Relaxed structures: R-3c Al2O3(0001) on R-3m Sb2Te3(0001)

3 cells of Al2O3(0001) on 4 of Sb2Te3(0001), with [01-10] along [1-210]; the film is strained by +4.1% and +4.1% in the plane and −1.8% along its normal. The learned potential PET-MAD placed the film on the substrate, for up to three pairs of terminations. DFT then relaxed up to 6 Å on each side of the interface, with the rest of the substrate held and the rest of the film rigid, and the same atoms of each slab alone.

The strained slab of R-3c Al2O3(0001) alone (48 Al and 72 O atoms), relaxed in r2SCAN+rVV10:
120
Lattice="8.5641 0 0 -4.2821 7.4168 0 0 0 28.8" pbc="T T F"
Al 2.874 0.221 6.957
O 0.06 1.798 6.979
O 2.915 1.939 6.979
O 5.648 1.869 6.979
Al -1.407 2.693 6.957
O 1.366 4.341 6.979
O 4.342 4.27 6.979
O -1.367 4.411 6.979
Al 2.874 5.165 6.957
O 0.06 6.743 6.979
O -2.917 6.814 6.979
O 2.915 6.884 6.979
Al 5.729 0.221 7.779
Al 1.447 2.693 7.779
Al -2.835 5.165 7.779
Al 0.019 0.22 8.057
Al 4.302 2.693 8.057
Al 0.02 5.165 8.057
O 4.394 0.97 9.068
O 7.045 1.001 9.069
O 1.464 1.162 9.069
O 0.112 3.443 9.068
O 2.763 3.473 9.068
O 5.747 3.634 9.069
O -1.518 5.946 9.069
O 4.394 5.915 9.069
O 1.465 6.107 9.068
Al 2.874 0.221 9.942
Al -1.408 2.693 9.942
Al 2.874 5.165 9.942
Al 5.729 0.22 10.395
Al 1.447 2.693 10.395
Al -2.835 5.165 10.395
O 2.873 1.726 11.221
O -0.104 1.94 11.22
O 5.853 1.939 11.22
O -1.409 4.199 11.221
O 1.571 4.412 11.22
O 4.178 4.412 11.22
O 2.873 6.671 11.221
O -2.711 6.884 11.22
O -0.104 6.885 11.22
Al 0.02 0.22 12.019
Al 4.302 2.692 12.019
Al 0.02 5.165 12.019
Al 2.875 0.221 12.542
Al -1.407 2.693 12.542
Al 2.875 5.165 12.542
O 1.323 0.975 13.34
O 7.28 0.973 13.342
O 4.303 1.187 13.34
O 2.998 3.445 13.342
O 5.605 3.447 13.34
O 0.021 3.659 13.34
O -1.285 5.917 13.342
O 1.324 5.919 13.34
O 4.303 6.131 13.34
Al 5.73 0.22 14.14
Al 1.448 2.692 14.14
Al -2.834 5.165 14.14
Al 0.02 0.22 14.662
Al 4.302 2.693 14.662
Al 0.02 5.165 14.662
O 5.728 1.726 15.462
O 0.144 1.939 15.461
O 2.751 1.94 15.461
O 1.446 4.199 15.462
O -1.531 4.412 15.461
O 4.425 4.412 15.461
O -2.836 6.671 15.462
O 0.144 6.884 15.461
O 2.751 6.885 15.461
Al 2.875 0.22 16.26
Al -1.407 2.692 16.26
Al 2.875 5.165 16.26
Al 5.73 0.221 16.784
Al 1.448 2.693 16.784
Al -2.834 5.165 16.784
O 1.57 0.973 17.583
O 4.178 0.975 17.582
O 7.158 1.187 17.581
O -0.104 3.447 17.582
O 5.852 3.445 17.583
O 2.876 3.659 17.581
O 1.57 5.917 17.583
O 4.178 5.919 17.582
O -1.406 6.131 17.581
Al 0.021 0.22 18.396
Al 4.303 2.692 18.396
Al 0.02 5.165 18.396
Al 2.875 0.221 18.869
Al -1.407 2.693 18.869
Al 2.875 5.165 18.869
O 0.006 1.752 19.73
O 2.984 1.916 19.73
O 5.635 1.94 19.73
O 4.288 4.224 19.73
O -1.298 4.388 19.73
O 1.352 4.412 19.73
O 0.006 6.696 19.73
O -2.929 6.884 19.73
O 2.984 6.861 19.73
Al 5.729 0.221 20.724
Al 1.447 2.693 20.724
Al -2.835 5.166 20.724
Al 0.02 0.221 21.007
Al 4.302 2.694 21.007
Al 0.02 5.166 21.007
O 4.381 1.043 21.819
O 7.115 0.977 21.819
O 1.408 1.115 21.818
O 2.833 3.449 21.819
O 0.099 3.516 21.819
O 5.69 3.587 21.818
O -1.449 5.921 21.819
O 4.381 5.988 21.819
O 1.408 6.059 21.818
Al 2.874 0.221 21.926
Al -1.408 2.693 21.926
Al 2.874 5.165 21.926
